Relaxed structures from a DFT study of the aqueous cleavage of the Si-O bond of Si(OH)F2-OSiH3 (a cluster model of SiO2) by F⁻; 1 further explicit water

They can include metastable forms and fragments. Learned potentials proposed many of the starting structures.

The reactants' complex (3 F, 6 H, 3 O and 2 Si atoms, charge -1, singlet), relaxed in B3LYP-D4 in a continuum of water:
14
pbc="F F F"
O -0.948 0.901 -0.645
Si 0.604 1.077 -0.793
F 1.091 1.06 -2.333
F 1.123 2.523 -0.294
O 1.512 -0.008 -0.017
Si 1.652 -1.403 0.85
F -2.732 2.049 -1.718
O -1.95 -0.659 1.33
H -1.937 1.555 -1.257
H 1.377 -1.13 2.279
H 3.041 -1.89 0.69
H 0.701 -2.417 0.336
H -1.942 -1.56 0.974
H -1.592 -0.098 0.596

The products' complex (3 F, 6 H, 3 O and 2 Si atoms, charge -1, singlet), relaxed in B3LYP-D4 in a continuum of water:
14
pbc="F F F"
O -0.637 -2.32 1.149
Si 0.687 -1.49 0.567
F 1.359 -2.925 -0.097
F 0.064 -0.054 1.21
O -0.103 1.738 -1.418
Si -0.988 2.518 -0.266
F 2.007 -1.349 1.538
O 0.738 -0.749 -0.938
H -0.617 -3.267 0.948
H -2.16 1.722 0.179
H -1.474 3.764 -0.911
H -0.179 2.891 0.922
H 0.22 0.817 -1.225
H 1.083 -1.296 -1.659

An intermediate (3 F, 6 H, 3 O and 2 Si atoms, charge -1, singlet), relaxed in B3LYP-D4 in a continuum of water:
14
pbc="F F F"
O -1.748 -1.239 1.449
Si -0.993 -0.899 0.002
F -2.175 0.303 -0.368
F 0.145 -2.108 0.324
O 0.228 0.239 -0.13
Si 0.202 1.865 -0.441
F -1.426 -1.689 -1.373
O 2.857 -0.713 0.154
H -2.529 -0.693 1.615
H -0.555 2.602 0.598
H 1.617 2.308 -0.413
H -0.367 2.156 -1.778
H 2.833 -1.671 0.289
H 1.911 -0.46 0.073
